Relaxed structures from a DFT study of interstitial H near the interface of pseudomorphic Al0.25Ga0.75N on GaN(0001)

They can include metastable forms and reference structures, such as a clean host or a free molecule. Learned potentials proposed many of the starting structures, and made any amorphous part.

A periodic cell (Al20Ga140HN160, charge +1), relaxed in r2SCAN:
321
Lattice="12.7344 0 0 0 11.0283 0 0 0 25.7721" pbc="T T T"
N 3.179 1.835 0.668
N 6.363 1.837 0.715
N 9.547 1.834 0.673
N 12.731 1.836 0.718
N 1.587 4.593 0.715
N 4.773 4.591 0.714
N 7.953 4.591 0.72
N 11.14 4.591 0.718
N 6.361 7.35 0.671
N 12.729 7.349 0.669
N 3.177 7.351 0.711
N 9.546 7.351 0.718
N 1.588 10.104 0.711
N 4.768 10.105 0.712
N 7.955 10.106 0.718
N 11.138 10.105 0.717
Ga 1.594 0.917 1.343
Ga 4.765 0.919 1.342
Ga 7.959 0.92 1.346
Ga 11.134 0.919 1.347
Ga 3.18 3.667 1.343
Ga 9.547 3.667 1.347
Ga 1.582 6.434 1.345
Ga 4.774 6.433 1.343
Ga 7.948 6.434 1.346
Ga 11.143 6.434 1.347
Ga 6.361 9.182 1.345
Ga 12.731 9.181 1.345
Ga 6.362 3.673 1.357
Ga 12.732 3.673 1.356
Ga 3.179 9.187 1.353
Ga 9.546 9.188 1.357
N 1.591 0.917 3.295
N 4.771 0.918 3.295
N 7.958 0.919 3.298
N 11.138 0.918 3.298
N 3.181 3.672 3.295
N 6.364 3.674 3.304
N 9.548 3.672 3.298
N 12.732 3.674 3.304
N 1.587 6.433 3.296
N 4.774 6.432 3.295
N 7.954 6.433 3.298
N 11.142 6.432 3.298
N 3.18 9.188 3.301
N 6.364 9.186 3.297
N 9.548 9.189 3.304
N 12.732 9.186 3.297
Ga 3.181 1.836 3.937
Ga 6.364 1.835 3.935
Ga 9.548 1.836 3.939
Ga 12.733 1.835 3.935
Ga 1.591 4.594 3.935
Ga 4.772 4.594 3.934
Ga 7.957 4.594 3.936
Ga 11.14 4.594 3.936
Ga 3.181 7.35 3.934
Ga 9.548 7.35 3.936
Ga 6.364 7.351 3.938
Ga 12.732 7.35 3.939
Ga 1.589 10.107 3.934
Ga 4.773 10.108 3.934
Ga 7.955 10.108 3.935
Ga 11.141 10.108 3.936
N 0 1.837 5.888
N 3.183 1.837 5.889
N 6.366 1.837 5.888
N 9.55 1.838 5.891
N 1.592 4.595 5.889
N 4.774 4.595 5.888
N 7.959 4.595 5.89
N 11.142 4.595 5.89
N -0.001 7.351 5.891
N 3.183 7.351 5.888
N 6.367 7.352 5.89
N 9.55 7.351 5.89
N 1.591 10.108 5.888
N 4.775 10.109 5.887
N 7.958 10.109 5.889
N 11.142 10.108 5.89
Ga 1.591 0.918 6.523
Ga 4.775 0.918 6.523
Ga 7.957 0.918 6.524
Ga 11.142 0.918 6.523
Ga -0.001 3.675 6.524
Ga 3.184 3.676 6.523
Ga 6.366 3.675 6.524
Ga 9.55 3.676 6.525
Ga 1.592 6.432 6.524
Ga 4.774 6.432 6.523
Ga 7.958 6.433 6.524
Ga 11.142 6.432 6.525
Ga 0 9.19 6.524
Ga 3.183 9.19 6.523
Ga 6.366 9.19 6.523
Ga 9.55 9.19 6.524
N 1.593 0.92 8.478
N 4.777 0.919 8.479
N 7.959 0.919 8.479
N 11.143 0.92 8.478
N 0.001 3.676 8.482
N 3.185 3.676 8.478
N 6.368 3.676 8.481
N 9.552 3.677 8.48
N 1.593 6.434 8.479
N 4.777 6.433 8.478
N 7.96 6.434 8.48
N 11.143 6.434 8.481
N 0.001 9.191 8.48
N 3.185 9.191 8.48
N 6.368 9.191 8.478
N 9.551 9.19 8.482
Ga 0.002 1.836 9.111
Ga 3.185 1.838 9.109
Ga 6.368 1.837 9.113
Ga 9.552 1.838 9.109
Ga 1.595 4.595 9.11
Ga 4.776 4.596 9.112
Ga 7.96 4.596 9.111
Ga 11.143 4.596 9.113
Ga 0.002 7.353 9.109
Ga 3.187 7.352 9.11
Ga 6.368 7.353 9.109
Ga 9.552 7.352 9.113
Ga 1.593 10.111 9.11
Ga 4.778 10.111 9.112
Ga 7.958 10.111 9.112
Ga 11.144 10.111 9.11
N 0.003 1.836 11.07
N 3.188 1.839 11.065
N 6.37 1.837 11.072
N 9.553 1.839 11.066
N 1.599 4.596 11.068
N 4.777 4.598 11.071
N 7.963 4.598 11.071
N 11.143 4.598 11.075
N 0.004 7.354 11.068
N 3.19 7.352 11.068
N 6.37 7.354 11.065
N 9.554 7.351 11.075
N 1.595 10.113 11.068
N 4.781 10.112 11.07
N 7.958 10.113 11.07
N 11.147 10.114 11.068
Ga 1.598 0.922 11.702
Ga 4.777 0.921 11.704
Ga 7.962 0.922 11.704
Ga 11.143 0.923 11.702
Ga 0.006 3.675 11.687
Ga 3.189 3.675 11.703
Ga 6.369 3.677 11.694
Ga 9.551 3.674 11.7
Ga 1.599 6.433 11.695
Ga 4.781 6.435 11.703
Ga 7.957 6.435 11.7
Ga 11.148 6.436 11.701
Ga 0.004 9.196 11.695
Ga 3.188 9.192 11.691
Ga 6.369 9.19 11.704
Ga 9.552 9.196 11.688
N 0.009 3.675 13.64
N 6.373 3.679 13.646
N 3.188 9.192 13.643
N 9.553 9.198 13.641
N 1.628 0.94 13.666
N 4.749 0.939 13.668
N 7.993 0.94 13.669
N 11.115 0.94 13.668
N 3.19 3.642 13.667
N 9.552 3.641 13.667
N 1.574 6.45 13.659
N 4.813 6.452 13.668
N 7.929 6.452 13.668
N 11.181 6.456 13.679
N 0.005 9.166 13.659
N 6.37 9.156 13.669
Al 0.026 7.366 14.23
Ga 0.006 1.837 14.276
Al 3.189 1.84 14.266
Ga 6.369 1.841 14.28
Al 9.553 1.838 14.265
Ga 1.6 4.595 14.273
Ga 4.781 4.597 14.279
Ga 7.962 4.597 14.279
Ga 11.149 4.583 14.254
Ga 3.194 7.355 14.274
Al 6.369 7.356 14.266
Ga 9.543 7.364 14.254
Ga 1.6 10.115 14.274
Ga 4.779 10.112 14.279
Ga 7.958 10.114 14.278
Ga 11.146 10.114 14.273
N 0.044 7.377 16.136
N 3.188 1.839 16.164
N 9.556 1.843 16.166
N 0.004 1.875 16.238
N 6.37 1.878 16.241
N 1.567 4.577 16.236
N 4.813 4.579 16.24
N 7.937 4.583 16.246
N 11.185 4.582 16.233
N 3.193 7.388 16.237
N 6.374 7.356 16.167
N 9.56 7.396 16.233
N 1.628 10.095 16.236
N 4.747 10.093 16.24
N 7.992 10.095 16.24
N 11.113 10.095 16.237
Ga 11.198 6.466 16.639
Ga 1.605 0.924 16.838
Ga 4.773 0.923 16.841
Ga 7.964 0.927 16.838
Ga 11.141 0.926 16.84
Al 0.012 3.672 16.832
Ga 3.192 3.667 16.839
Al 6.371 3.678 16.84
Ga 9.555 3.667 16.834
Ga 1.609 6.43 16.831
Ga 4.787 6.436 16.84
Ga 7.952 6.442 16.835
Ga 0.006 9.204 16.831
Al 3.188 9.191 16.834
Ga 6.367 9.188 16.842
Al 9.551 9.202 16.833
H 10.271 5.925 18.384
N 0.022 3.652 18.731
N 6.374 3.683 18.734
N 3.176 9.181 18.728
N 9.538 9.22 18.732
N 1.628 0.92 18.798
N 4.742 0.935 18.8
N 11.11 0.94 18.801
N 7.986 0.95 18.798
N 3.187 3.631 18.799
N 9.565 3.647 18.806
N 1.53 6.439 18.79
N 4.798 6.448 18.799
N 11.086 6.401 18.782
N 7.934 6.461 18.807
N 12.71 9.131 18.79
N 6.363 9.152 18.802
Ga 0.016 1.813 19.413
Al 3.184 1.829 19.407
Ga 6.359 1.85 19.411
Al 9.544 1.831 19.409
Ga 1.601 4.58 19.414
Ga 4.781 4.589 19.41
Ga 7.949 4.591 19.425
Al 0 7.35 19.392
Ga 3.173 7.354 19.405
Al 6.348 7.353 19.408
Ga 1.594 10.09 19.406
Ga 4.761 10.104 19.408
Ga 7.939 10.133 19.413
Ga 11.132 10.117 19.415
Ga 11.198 4.442 19.497
Ga 9.442 7.474 19.496
N 3.177 1.831 21.295
N 9.546 1.836 21.296
N 6.358 7.348 21.295
N 12.703 7.333 21.265
N 6.361 1.875 21.366
N 12.732 1.869 21.367
N 1.554 4.568 21.365
N 4.803 4.572 21.365
N 7.924 4.575 21.374
N 11.177 4.559 21.403
N 3.167 7.382 21.359
N 9.535 7.399 21.402
N 1.611 10.077 21.359
N 4.733 10.085 21.363
N 7.983 10.091 21.367
N 11.1 10.088 21.366
Ga 1.597 0.911 21.977
Ga 4.763 0.917 21.976
Ga 7.956 0.924 21.981
Ga 11.132 0.921 21.982
Al 0.013 3.659 22.002
Ga 3.183 3.66 21.977
Al 6.358 3.672 21.98
Ga 9.534 3.655 21.999
Ga 1.572 6.428 21.97
Ga 4.769 6.432 21.975
Ga 7.928 6.43 21.998
Ga 11.137 6.43 21.99
Al 3.175 9.183 21.973
Ga 6.356 9.181 21.978
Al 9.54 9.208 22.002
Ga 12.722 9.174 21.971
N 1.622 0.932 23.928
N 4.735 0.935 23.927
N 7.989 0.937 23.931
N 11.103 0.936 23.931
N 3.178 3.632 23.928
N 9.544 3.631 23.94
N 6.362 3.674 23.868
N 12.733 3.669 23.88
N 1.545 6.45 23.921
N 7.915 6.45 23.939
N 11.168 6.448 23.931
N 4.802 6.45 23.927
N 6.361 9.147 23.929
N 12.726 9.141 23.921
N 3.176 9.185 23.861
N 9.543 9.191 23.88
Al 3.179 1.833 24.545
Ga 6.36 1.84 24.54
Ga 12.732 1.834 24.545
Ga 1.587 4.59 24.542
Ga 4.773 4.59 24.538
Ga 7.946 4.588 24.548
Ga 11.143 4.586 24.546
Al 12.727 7.347 24.549
Ga 3.175 7.353 24.535
Ga 9.542 7.355 24.546
Ga 1.59 10.099 24.535
Ga 4.763 10.103 24.537
Ga 7.952 10.107 24.545
Ga 11.136 10.104 24.544
Al 9.546 1.832 24.553
Al 6.356 7.351 24.55

A periodic cell (Al20Ga140HN160, net moment 1 μB), relaxed in r2SCAN:
321
Lattice="12.7344 0 0 0 11.0283 0 0 0 25.7721" pbc="T T T"
N 3.182 1.837 0.673
N 6.365 1.839 0.713
N 9.548 1.837 0.673
N 12.732 1.839 0.719
N 1.588 4.594 0.719
N 4.775 4.594 0.716
N 7.954 4.594 0.716
N 11.141 4.594 0.719
N 3.182 7.354 0.716
N 6.365 7.351 0.666
N 9.547 7.354 0.716
N 12.732 7.352 0.674
N 1.591 10.107 0.717
N 4.771 10.108 0.712
N 7.958 10.108 0.712
N 11.139 10.107 0.717
Ga 1.595 0.921 1.343
Ga 4.768 0.921 1.341
Ga 7.961 0.921 1.341
Ga 11.134 0.921 1.343
Ga 3.182 3.67 1.343
Ga 9.548 3.67 1.343
Ga 1.585 6.436 1.343
Ga 4.779 6.436 1.341
Ga 7.95 6.436 1.341
Ga 11.145 6.436 1.343
Ga 6.365 9.184 1.338
Ga 12.732 9.184 1.345
Ga 6.365 3.675 1.353
Ga 12.732 3.675 1.355
Ga 3.182 9.19 1.353
Ga 9.547 9.19 1.353
N 1.591 0.92 3.297
N 4.771 0.919 3.294
N 7.959 0.919 3.294
N 11.139 0.92 3.297
N 3.181 3.673 3.296
N 6.365 3.676 3.302
N 9.549 3.673 3.296
N 12.732 3.675 3.305
N 1.587 6.433 3.297
N 4.774 6.433 3.294
N 7.955 6.433 3.294
N 11.142 6.433 3.297
N 3.181 9.189 3.302
N 6.365 9.187 3.291
N 9.548 9.189 3.302
N 12.732 9.187 3.298
Ga 3.181 1.838 3.937
Ga 6.365 1.836 3.929
Ga 9.549 1.838 3.937
Ga 12.732 1.837 3.934
Ga 1.59 4.595 3.934
Ga 4.772 4.595 3.931
Ga 7.958 4.595 3.931
Ga 11.14 4.595 3.934
Ga 3.181 7.35 3.932
Ga 6.365 7.352 3.932
Ga 9.549 7.35 3.932
Ga 12.732 7.35 3.937
Ga 1.589 10.11 3.932
Ga 4.774 10.109 3.929
Ga 7.955 10.109 3.929
Ga 11.14 10.11 3.932
N 3.18 1.838 5.891
N 6.365 1.837 5.883
N 9.549 1.838 5.891
N 12.732 1.839 5.89
N 1.588 4.594 5.89
N 4.771 4.594 5.886
N 7.958 4.594 5.886
N 11.141 4.594 5.89
N 12.732 7.349 5.892
N 3.18 7.35 5.886
N 6.365 7.352 5.884
N 9.549 7.35 5.886
N 1.589 10.111 5.887
N 4.774 10.108 5.883
N 7.955 10.108 5.883
N 11.14 10.111 5.887
Ga 1.587 0.919 6.524
Ga 4.774 0.917 6.517
Ga 7.955 0.917 6.517
Ga 11.142 0.919 6.524
Ga 3.18 3.677 6.524
Ga 6.364 3.674 6.516
Ga 9.549 3.677 6.524
Ga 12.732 3.676 6.527
Ga 1.59 6.43 6.524
Ga 4.774 6.433 6.517
Ga 7.955 6.433 6.517
Ga 11.139 6.43 6.524
Ga 3.182 9.19 6.517
Ga 6.364 9.19 6.518
Ga 9.547 9.19 6.517
Ga 12.732 9.19 6.516
N 1.585 0.92 8.484
N 4.775 0.917 8.471
N 7.954 0.917 8.471
N 11.144 0.92 8.484
N 3.178 3.678 8.484
N 6.365 3.674 8.473
N 9.552 3.678 8.484
N 12.732 3.675 8.492
N 1.591 6.428 8.484
N 4.775 6.434 8.471
N 7.954 6.433 8.471
N 11.139 6.428 8.484
N 3.183 9.19 8.474
N 6.365 9.19 8.473
N 9.547 9.19 8.474
N 12.732 9.19 8.47
Ga 3.186 1.835 9.099
Ga 6.365 1.836 9.106
Ga 9.544 1.835 9.099
Ga 12.732 1.84 9.123
Ga 1.587 4.593 9.123
Ga 4.776 4.598 9.102
Ga 7.954 4.598 9.102
Ga 11.142 4.593 9.123
Ga 3.187 7.352 9.102
Ga 6.365 7.353 9.105
Ga 9.543 7.352 9.102
Ga 12.732 7.354 9.099
Ga 1.589 10.105 9.102
Ga 4.776 10.109 9.107
Ga 7.954 10.109 9.107
Ga 11.141 10.105 9.102
N 3.189 1.833 11.053
N 6.364 1.836 11.065
N 9.54 1.833 11.053
N 12.732 1.843 11.106
N 1.584 4.591 11.106
N 4.776 4.6 11.06
N 7.953 4.6 11.06
N 11.145 4.592 11.106
N 3.188 7.351 11.06
N 6.364 7.352 11.062
N 9.54 7.351 11.06
N 12.732 7.359 11.054
N 1.589 10.103 11.06
N 4.778 10.11 11.066
N 7.951 10.11 11.066
N 11.14 10.103 11.06
Ga 1.609 0.907 11.681
Ga 4.778 0.916 11.702
Ga 7.951 0.916 11.701
Ga 11.12 0.907 11.681
Ga 3.201 3.665 11.681
Ga 6.364 3.675 11.687
Ga 9.528 3.665 11.681
Ga 12.731 3.676 11.735
Ga 4.778 6.434 11.701
Ga 7.951 6.434 11.701
Ga 1.591 6.455 11.681
Ga 11.138 6.455 11.681
Ga 3.187 9.19 11.687
Ga 6.364 9.187 11.704
Ga 9.542 9.19 11.687
Ga 12.732 9.193 11.699
N 1.649 0.912 13.642
N 11.081 0.912 13.642
N 3.215 3.628 13.642
N 9.514 3.628 13.642
N 6.365 3.671 13.638
N 1.568 6.488 13.643
N 11.162 6.488 13.642
N 3.192 9.192 13.639
N 9.538 9.192 13.639
N 4.747 0.935 13.665
N 7.983 0.935 13.665
N 4.807 6.448 13.666
N 7.923 6.448 13.667
N 6.365 9.152 13.667
N 12.732 9.159 13.665
N 12.732 3.676 13.833
Ga 12.732 1.7 14.199
Ga 1.708 4.663 14.199
Ga 11.021 4.663 14.199
Al 3.193 1.831 14.266
Ga 6.365 1.836 14.284
Al 9.536 1.831 14.266
Ga 4.795 4.596 14.285
Ga 7.935 4.596 14.285
Ga 3.2 7.368 14.285
Al 6.365 7.354 14.271
Ga 9.53 7.368 14.285
Al 12.732 7.362 14.265
Ga 1.603 10.088 14.284
Ga 4.779 10.111 14.284
Ga 7.95 10.111 14.284
Ga 11.127 10.088 14.284
Al 12.732 3.675 15.958
N 3.177 1.839 16.16
N 9.552 1.839 16.16
N 12.732 1.836 16.179
N 6.364 1.873 16.242
N 1.59 4.595 16.179
N 4.803 4.574 16.242
N 7.926 4.574 16.242
N 11.139 4.595 16.179
N 12.732 7.348 16.16
N 3.179 7.387 16.242
N 6.364 7.351 16.166
N 9.55 7.387 16.242
N 1.621 10.091 16.241
N 4.742 10.092 16.242
N 7.987 10.092 16.242
N 11.108 10.091 16.241
Ga 1.598 0.925 16.845
Ga 4.768 0.921 16.847
Ga 7.962 0.921 16.847
Ga 11.131 0.925 16.845
Ga 3.179 3.665 16.845
Al 6.364 3.674 16.845
Ga 9.55 3.665 16.845
Ga 1.58 6.437 16.845
Ga 4.78 6.436 16.848
Ga 7.949 6.436 16.848
Ga 11.149 6.437 16.845
Al 3.183 9.19 16.844
Ga 6.364 9.183 16.848
Al 9.546 9.19 16.844
Ga 12.732 9.183 16.846
H 12.731 3.675 17.98
N 6.365 3.674 18.734
N 3.182 9.19 18.734
N 9.547 9.19 18.734
N 1.617 0.938 18.801
N 4.736 0.94 18.804
N 7.993 0.941 18.803
N 11.112 0.938 18.801
N 3.177 3.64 18.801
N 9.552 3.64 18.801
N 1.558 6.447 18.801
N 11.172 6.447 18.801
N 4.806 6.451 18.804
N 7.923 6.451 18.804
N 12.732 9.146 18.803
N 6.365 9.153 18.804
N 12.732 3.675 18.988
Al 3.179 1.838 19.414
Ga 6.365 1.843 19.412
Al 9.55 1.838 19.414
Ga 4.785 4.592 19.412
Ga 7.945 4.591 19.412
Al 12.732 7.348 19.414
Ga 3.186 7.363 19.412
Al 6.365 7.353 19.411
Ga 9.543 7.363 19.412
Ga 1.598 10.098 19.412
Ga 4.768 10.107 19.412
Ga 7.961 10.107 19.412
Ga 11.132 10.098 19.413
Ga 12.732 1.783 19.469
Ga 1.636 4.621 19.469
Ga 11.093 4.621 19.469
N 3.178 1.839 21.3
N 9.551 1.839 21.3
N 12.732 7.349 21.3
N 6.365 7.351 21.297
N 6.365 1.875 21.367
N 12.732 1.864 21.404
N 1.566 4.581 21.404
N 4.806 4.574 21.368
N 7.923 4.574 21.368
N 11.163 4.581 21.404
N 3.181 7.39 21.368
N 9.549 7.39 21.368
N 1.623 10.089 21.368
N 4.74 10.09 21.367
N 7.99 10.09 21.367
N 11.106 10.089 21.368
Ga 1.603 0.916 21.994
Ga 4.767 0.922 21.976
Ga 7.962 0.922 21.976
Ga 11.126 0.916 21.994
Ga 3.189 3.664 21.994
Al 6.364 3.675 21.977
Ga 9.54 3.664 21.994
Al 12.732 3.675 21.995
Ga 1.584 6.445 21.994
Ga 4.78 6.436 21.977
Ga 7.949 6.436 21.977
Ga 11.145 6.446 21.994
Al 3.183 9.19 21.977
Ga 6.364 9.182 21.975
Al 9.546 9.19 21.977
Ga 12.732 9.182 21.978
N 1.627 0.937 23.941
N 4.738 0.939 23.93
N 7.991 0.939 23.93
N 11.102 0.937 23.941
N 3.184 3.633 23.941
N 9.546 3.633 23.941
N 6.365 3.676 23.866
N 12.732 3.675 23.879
N 1.554 6.456 23.941
N 4.808 6.452 23.93
N 7.922 6.452 23.93
N 11.175 6.456 23.941
N 6.365 9.149 23.928
N 12.732 9.149 23.931
N 3.181 9.189 23.867
N 9.548 9.189 23.867
Ga 6.365 1.842 24.536
Ga 12.732 1.84 24.543
Ga 1.587 4.593 24.543
Ga 4.779 4.593 24.54
Ga 7.95 4.593 24.54
Ga 11.142 4.593 24.543
Ga 3.184 7.358 24.54
Al 6.365 7.352 24.543
Ga 9.546 7.358 24.54
Ga 1.594 10.104 24.541
Ga 4.769 10.106 24.535
Ga 7.96 10.106 24.535
Ga 11.135 10.104 24.541
Al 3.184 1.836 24.552
Al 9.546 1.836 24.552
Al 12.732 7.354 24.553

A periodic cell (Al20Ga140HN160, charge +1), relaxed in HSE06:
321
Lattice="12.7344 0 0 0 11.0283 0 0 0 25.7721" pbc="T T T"
N 3.182 1.838 0.678
N 6.365 1.84 0.717
N 9.548 1.838 0.678
N 12.732 1.839 0.723
N 1.588 4.594 0.723
N 4.776 4.594 0.72
N 7.954 4.594 0.72
N 11.142 4.594 0.723
N 3.182 7.354 0.72
N 6.365 7.352 0.671
N 9.548 7.354 0.72
N 12.732 7.353 0.68
N 1.591 10.107 0.721
N 4.771 10.108 0.716
N 7.959 10.108 0.716
N 11.139 10.107 0.721
Ga 1.595 0.921 1.344
Ga 4.769 0.921 1.342
Ga 7.961 0.921 1.342
Ga 11.135 0.921 1.344
Ga 3.182 3.67 1.344
Ga 9.548 3.671 1.344
Ga 1.585 6.436 1.344
Ga 4.779 6.436 1.342
Ga 7.951 6.436 1.342
Ga 11.144 6.436 1.344
Ga 6.365 9.184 1.338
Ga 12.732 9.185 1.346
Ga 6.365 3.676 1.355
Ga 12.732 3.676 1.357
Ga 3.182 9.19 1.355
Ga 9.547 9.19 1.355
N 1.591 0.92 3.301
N 4.771 0.92 3.298
N 7.959 0.92 3.298
N 11.139 0.92 3.301
N 3.181 3.674 3.301
N 6.365 3.676 3.307
N 9.549 3.674 3.301
N 12.732 3.676 3.31
N 1.587 6.433 3.301
N 4.774 6.434 3.298
N 7.955 6.434 3.298
N 11.142 6.433 3.301
N 3.181 9.19 3.307
N 6.365 9.188 3.295
N 9.549 9.19 3.307
N 12.732 9.188 3.303
Ga 3.181 1.838 3.937
Ga 6.365 1.837 3.93
Ga 9.549 1.838 3.937
Ga 12.732 1.837 3.935
Ga 1.59 4.595 3.935
Ga 4.772 4.595 3.932
Ga 7.958 4.595 3.932
Ga 11.14 4.595 3.935
Ga 3.181 7.351 3.932
Ga 6.365 7.353 3.933
Ga 9.549 7.351 3.932
Ga 12.732 7.351 3.938
Ga 1.589 10.11 3.933
Ga 4.775 10.109 3.93
Ga 7.955 10.109 3.93
Ga 11.14 10.11 3.933
N 3.18 1.839 5.896
N 6.365 1.837 5.887
N 9.55 1.839 5.896
N 12.732 1.839 5.895
N 1.588 4.594 5.895
N 4.771 4.595 5.891
N 7.958 4.595 5.891
N 11.141 4.594 5.895
N 12.732 7.35 5.896
N 3.18 7.351 5.891
N 6.365 7.353 5.888
N 9.55 7.351 5.891
N 1.589 10.111 5.891
N 4.774 10.109 5.887
N 7.956 10.109 5.887
N 11.14 10.111 5.891
Ga 1.587 0.92 6.524
Ga 4.774 0.918 6.517
Ga 7.955 0.918 6.517
Ga 11.142 0.92 6.524
Ga 3.18 3.678 6.524
Ga 6.365 3.675 6.516
Ga 9.55 3.678 6.524
Ga 12.732 3.676 6.527
Ga 1.591 6.431 6.524
Ga 4.774 6.434 6.517
Ga 7.956 6.434 6.517
Ga 11.139 6.431 6.524
Ga 3.182 9.191 6.517
Ga 6.365 9.19 6.518
Ga 9.547 9.191 6.517
Ga 12.732 9.191 6.516
N 1.585 0.921 8.488
N 4.775 0.918 8.475
N 7.954 0.918 8.475
N 11.144 0.921 8.488
N 3.178 3.679 8.488
N 6.365 3.674 8.476
N 9.552 3.679 8.488
N 12.732 3.676 8.496
N 1.591 6.428 8.488
N 4.775 6.434 8.474
N 7.954 6.434 8.474
N 11.139 6.428 8.488
N 3.183 9.191 8.477
N 6.365 9.19 8.476
N 9.547 9.191 8.477
N 12.732 9.19 8.474
Ga 3.186 1.835 9.099
Ga 6.365 1.836 9.106
Ga 9.544 1.835 9.099
Ga 12.732 1.84 9.123
Ga 1.588 4.593 9.123
Ga 4.776 4.599 9.102
Ga 7.954 4.599 9.102
Ga 11.142 4.593 9.123
Ga 3.187 7.352 9.103
Ga 6.365 7.354 9.105
Ga 9.543 7.352 9.103
Ga 12.732 7.355 9.099
Ga 1.589 10.105 9.102
Ga 4.776 10.11 9.107
Ga 7.954 10.11 9.107
Ga 11.14 10.105 9.102
N 3.189 1.834 11.056
N 6.365 1.836 11.067
N 9.541 1.834 11.056
N 12.732 1.843 11.109
N 1.584 4.592 11.108
N 4.776 4.6 11.062
N 7.954 4.6 11.062
N 11.146 4.592 11.108
N 3.189 7.352 11.062
N 6.365 7.353 11.063
N 9.541 7.352 11.062
N 12.732 7.359 11.056
N 1.589 10.104 11.062
N 4.778 10.111 11.067
N 7.952 10.111 11.067
N 11.141 10.104 11.062
Ga 1.61 0.907 11.681
Ga 4.778 0.916 11.702
Ga 7.952 0.916 11.702
Ga 11.119 0.907 11.681
Ga 3.202 3.665 11.681
Ga 6.365 3.675 11.687
Ga 9.528 3.665 11.681
Ga 12.732 3.676 11.732
Ga 4.779 6.435 11.701
Ga 7.951 6.435 11.701
Ga 1.592 6.456 11.681
Ga 11.138 6.456 11.681
Ga 3.188 9.19 11.687
Ga 6.365 9.187 11.704
Ga 9.542 9.19 11.687
Ga 12.732 9.193 11.7
N 1.647 0.912 13.642
N 11.083 0.912 13.642
N 3.214 3.63 13.642
N 9.515 3.63 13.642
N 6.365 3.671 13.639
N 1.569 6.486 13.642
N 11.161 6.487 13.642
N 3.191 9.192 13.639
N 9.538 9.192 13.639
N 4.747 0.935 13.665
N 7.982 0.935 13.665
N 4.805 6.448 13.667
N 7.925 6.448 13.667
N 6.365 9.154 13.667
N 12.732 9.161 13.665
N 12.732 3.676 13.829
Ga 12.732 1.702 14.199
Ga 1.706 4.663 14.2
Ga 11.023 4.663 14.2
Al 3.193 1.831 14.266
Ga 6.365 1.838 14.285
Al 9.537 1.831 14.266
Ga 4.795 4.596 14.286
Ga 7.934 4.596 14.286
Ga 3.2 7.37 14.286
Al 6.365 7.354 14.271
Ga 9.53 7.37 14.286
Al 12.732 7.362 14.265
Ga 1.604 10.088 14.285
Ga 4.778 10.11 14.286
Ga 7.951 10.111 14.286
Ga 11.126 10.088 14.285
Al 12.732 3.676 15.957
N 3.177 1.84 16.161
N 9.553 1.84 16.161
N 12.732 1.837 16.176
N 6.365 1.873 16.241
N 1.589 4.595 16.176
N 4.802 4.576 16.241
N 7.928 4.575 16.241
N 11.141 4.595 16.176
N 12.732 7.348 16.16
N 3.179 7.386 16.241
N 6.365 7.352 16.166
N 9.551 7.386 16.241
N 1.62 10.093 16.241
N 4.742 10.092 16.241
N 7.987 10.093 16.241
N 11.11 10.092 16.241
Ga 1.599 0.926 16.846
Ga 4.767 0.923 16.849
Ga 7.963 0.923 16.849
Ga 11.131 0.926 16.846
Ga 3.18 3.664 16.846
Al 6.365 3.674 16.846
Ga 9.55 3.664 16.846
Ga 1.579 6.438 16.846
Ga 4.781 6.437 16.849
Ga 7.948 6.437 16.849
Ga 11.15 6.438 16.846
Al 3.183 9.191 16.845
Ga 6.365 9.182 16.849
Al 9.546 9.191 16.845
Ga 12.732 9.182 16.848
H 12.731 3.677 17.985
N 6.365 3.675 18.735
N 3.182 9.191 18.735
N 9.548 9.191 18.735
N 1.616 0.939 18.801
N 4.737 0.941 18.803
N 7.993 0.941 18.803
N 11.114 0.938 18.801
N 3.176 3.642 18.801
N 9.553 3.642 18.801
N 1.558 6.446 18.801
N 11.171 6.446 18.801
N 4.805 6.451 18.804
N 7.924 6.451 18.804
N 12.732 9.148 18.803
N 6.365 9.154 18.804
N 12.732 3.676 18.991
Al 3.179 1.839 19.415
Ga 6.365 1.845 19.414
Al 9.55 1.839 19.415
Ga 4.785 4.592 19.414
Ga 7.944 4.591 19.414
Al 12.732 7.348 19.416
Ga 3.186 7.364 19.414
Al 6.365 7.354 19.412
Ga 9.544 7.364 19.414
Ga 1.599 10.099 19.415
Ga 4.767 10.107 19.414
Ga 7.962 10.107 19.414
Ga 11.131 10.098 19.415
Ga 12.732 1.786 19.474
Ga 1.634 4.621 19.474
Ga 11.095 4.621 19.474
N 3.178 1.839 21.302
N 9.552 1.839 21.302
N 12.732 7.349 21.303
N 6.365 7.352 21.299
N 6.365 1.875 21.369
N 12.732 1.863 21.407
N 1.567 4.582 21.407
N 4.805 4.575 21.369
N 7.925 4.575 21.369
N 11.162 4.583 21.407
N 3.181 7.39 21.369
N 9.549 7.39 21.369
N 1.622 10.09 21.369
N 4.741 10.091 21.368
N 7.989 10.091 21.368
N 11.107 10.09 21.369
Ga 1.605 0.917 21.997
Ga 4.766 0.923 21.978
Ga 7.964 0.923 21.978
Ga 11.125 0.917 21.997
Ga 3.19 3.664 21.997
Al 6.365 3.676 21.979
Ga 9.54 3.664 21.997
Al 12.732 3.676 21.999
Ga 1.584 6.447 21.997
Ga 4.781 6.437 21.979
Ga 7.948 6.437 21.979
Ga 11.146 6.447 21.997
Al 3.183 9.19 21.979
Ga 6.365 9.181 21.977
Al 9.547 9.19 21.979
Ga 12.732 9.182 21.98
N 1.627 0.937 23.944
N 4.739 0.939 23.932
N 7.991 0.939 23.932
N 11.103 0.937 23.944
N 3.184 3.635 23.944
N 9.546 3.635 23.944
N 6.365 3.676 23.87
N 12.732 3.676 23.884
N 1.555 6.456 23.945
N 4.807 6.452 23.932
N 7.923 6.452 23.932
N 11.175 6.456 23.945
N 3.181 9.19 23.87
N 6.365 9.15 23.931
N 9.548 9.19 23.87
N 12.732 9.151 23.934
Ga 6.365 1.843 24.538
Ga 12.732 1.841 24.545
Ga 1.587 4.593 24.545
Ga 4.78 4.593 24.542
Ga 7.95 4.593 24.542
Ga 11.143 4.593 24.545
Ga 3.184 7.359 24.542
Al 6.365 7.352 24.545
Ga 9.546 7.359 24.542
Ga 1.595 10.104 24.543
Ga 4.769 10.107 24.537
Ga 7.961 10.107 24.537
Ga 11.135 10.104 24.544
Al 3.184 1.836 24.555
Al 9.546 1.836 24.555
Al 12.732 7.355 24.556
